Relaxed structures: Pm-3m CuAu3(100) on Fm-3m Cu(100)

2 cells of CuAu3(100) on 5 of Cu(100), with [01-1] along [01-3]; the film is strained by −0.2% and −0.2% in the plane and +0.5% along its normal. The learned potential PET-MAD placed the film on the substrate, for up to three pairs of terminations. DFT then relaxed up to 6 Å on each side of the interface, with the rest of the substrate held and the rest of the film rigid, and the same atoms of each slab alone.

The interface (18 Au and 41 Cu atoms), relaxed in r2SCAN+rVV10:
59
Lattice="2.5239 5.0479 0 -5.0479 2.5239 0 0 0 35.84" pbc="T T F"
Cu -2.524 2.523 6.623
Cu 0 2.523 6.623
Cu -2.524 5.047 6.623
Cu 0 5.047 6.623
Cu -2.524 7.57 6.623
Cu -1.263 1.261 8.341
Cu -3.787 3.784 8.341
Cu -1.263 3.784 8.341
Cu 1.261 3.784 8.341
Cu -1.263 6.308 8.341
Cu 0.001 0.001 10.119
Cu -2.523 2.525 10.119
Cu 0.001 2.525 10.119
Cu -2.523 5.049 10.119
Cu 0.001 5.049 10.119
Cu -1.262 1.262 11.873
Cu -3.786 3.786 11.873
Cu -1.262 3.786 11.873
Cu 1.262 3.786 11.873
Cu -1.262 6.31 11.873
Cu -2.523 2.524 13.647
Cu -0.005 0.005 13.656
Cu 0.006 2.52 13.656
Cu -2.521 5.048 13.66
Cu -0.002 5.048 13.659
Cu -1.273 1.266 15.435
Cu -3.774 3.782 15.435
Cu -1.265 3.759 15.423
Cu 1.263 3.787 15.432
Cu -1.256 6.338 15.423
Cu -2.476 5.083 17.149
Cu -0.002 0.01 17.199
Cu 0.004 2.515 17.199
Cu -0.046 5.014 17.153
Cu -2.522 2.524 17.296
Cu -0.944 3.725 19.102
Cu -1.576 6.37 19.099
Au -1.428 0.956 19.157
Au -3.614 4.094 19.154
Au 1.276 3.789 20.963
Au -2.514 2.532 21.251
Au -1.246 5.053 21.297
Au 0.009 1.269 21.471
Cu -0.63 3.171 23.273
Au -3.12 4.482 23.268
Au 0.619 5.63 23.27
Cu -1.87 6.941 23.272
Au 0.011 1.271 25.265
Au -2.512 2.532 25.263
Au 1.274 3.794 25.263
Au -1.251 5.057 25.265
Cu -0.619 3.164 27.298
Au -3.144 4.422 27.259
Au 0.642 5.684 27.259
Cu -1.881 6.95 27.298
Au 0.013 1.266 29.245
Au -2.51 2.528 29.247
Au 1.276 3.79 29.247
Au -1.249 5.052 29.245

The strained slab of Pm-3m CuAu3(100) alone (18 Au and 6 Cu atoms), relaxed in r2SCAN+rVV10:
24
Lattice="2.5239 5.0479 0 -5.0479 2.5239 0 0 0 24" pbc="T T F"
Au -3.14 4.428 7.014
Au 0.646 5.69 7.014
Cu -0.615 3.167 7.22
Cu -1.877 6.953 7.22
Au 0.015 1.274 9.047
Au -2.509 2.536 9.047
Au 1.277 3.798 9.047
Au -1.247 5.06 9.047
Cu -0.617 3.169 11.038
Cu -1.879 6.955 11.038
Au -3.14 4.429 11.055
Au 0.646 5.692 11.055
Au 0.014 1.276 13.049
Au -2.509 2.537 13.048
Au 1.277 3.799 13.048
Au -1.248 5.062 13.049
Au -3.14 4.427 15.043
Au 0.645 5.689 15.043
Cu -0.616 3.169 15.083
Cu -1.878 6.955 15.083
Au 0.016 1.271 17.03
Au -2.507 2.533 17.032
Au 1.279 3.795 17.032
Au -1.246 5.057 17.03

The interface (18 Au and 41 Cu atoms), relaxed in r2SCAN+rVV10:
59
Lattice="2.5239 5.0479 0 -5.0479 2.5239 0 0 0 35.84" pbc="T T F"
Cu -2.524 2.523 6.559
Cu 0 2.523 6.559
Cu -2.524 5.047 6.559
Cu 0 5.047 6.559
Cu -2.524 7.57 6.559
Cu -1.263 1.261 8.277
Cu -3.787 3.784 8.277
Cu -1.263 3.784 8.277
Cu 1.261 3.784 8.277
Cu -1.263 6.308 8.277
Cu 0.001 0.001 10.055
Cu -2.523 2.525 10.055
Cu 0.001 2.525 10.055
Cu -2.523 5.049 10.055
Cu 0.001 5.049 10.055
Cu -1.262 1.262 11.809
Cu -3.786 3.786 11.809
Cu -1.262 3.786 11.809
Cu 1.262 3.786 11.809
Cu -1.262 6.31 11.809
Cu -2.518 2.526 13.591
Cu -0.006 2.523 13.591
Cu 0 5.049 13.576
Cu -2.526 5.054 13.591
Cu -2.522 7.567 13.59
Cu -3.787 3.787 15.35
Cu -1.27 1.24 15.365
Cu -1.252 3.81 15.363
Cu 1.241 3.796 15.364
Cu -1.239 6.303 15.364
Cu -2.498 2.544 17.091
Cu -0.024 2.509 17.093
Cu -2.541 5.073 17.09
Cu -2.506 7.547 17.095
Cu 0.001 5.052 17.284
Au -0.843 1.17 19.202
Au 1.171 3.38 19.196
Au -1.668 3.889 19.196
Au -1.157 6.728 19.201
Au -3.779 3.796 21.128
Au 0.004 5.054 21.196
Cu -1.257 2.533 21.418
Cu -2.521 6.323 21.417
Au -0.626 0.658 23.24
Au -3.167 1.903 23.24
Au 0.652 3.164 23.24
Au -1.888 4.412 23.24
Au -3.78 3.796 25.233
Au 0.006 5.058 25.233
Cu -1.26 2.536 25.252
Cu -2.522 6.322 25.252
Au -0.625 0.64 27.258
Au -3.149 1.902 27.259
Au 0.637 3.164 27.259
Au -1.887 4.426 27.258
Cu -1.253 2.533 29.104
Cu -2.515 6.319 29.104
Au -3.779 3.792 29.322
Au 0.007 5.054 29.322

The strained slab of Pm-3m CuAu3(100) alone (18 Au and 6 Cu atoms), relaxed in r2SCAN+rVV10:
24
Lattice="2.5239 5.0479 0 -5.0479 2.5239 0 0 0 24" pbc="T T F"
Au -0.625 0.648 6.995
Au -3.149 1.91 6.994
Au 0.637 3.172 6.994
Au -1.887 4.434 6.995
Cu -1.257 2.543 8.932
Cu -2.519 6.329 8.932
Au -3.78 3.804 8.96
Au 0.005 5.066 8.96
Au -0.626 0.651 10.952
Au -3.15 1.912 10.952
Au 0.636 3.174 10.952
Au -1.888 4.437 10.952
Au -3.78 3.805 12.944
Au 0.006 5.067 12.944
Cu -1.26 2.545 12.962
Cu -2.522 6.331 12.962
Au -0.624 0.65 14.968
Au -3.148 1.911 14.969
Au 0.637 3.173 14.969
Au -1.886 4.436 14.968
Cu -1.253 2.543 16.814
Cu -2.515 6.329 16.814
Au -3.779 3.802 17.032
Au 0.007 5.064 17.032
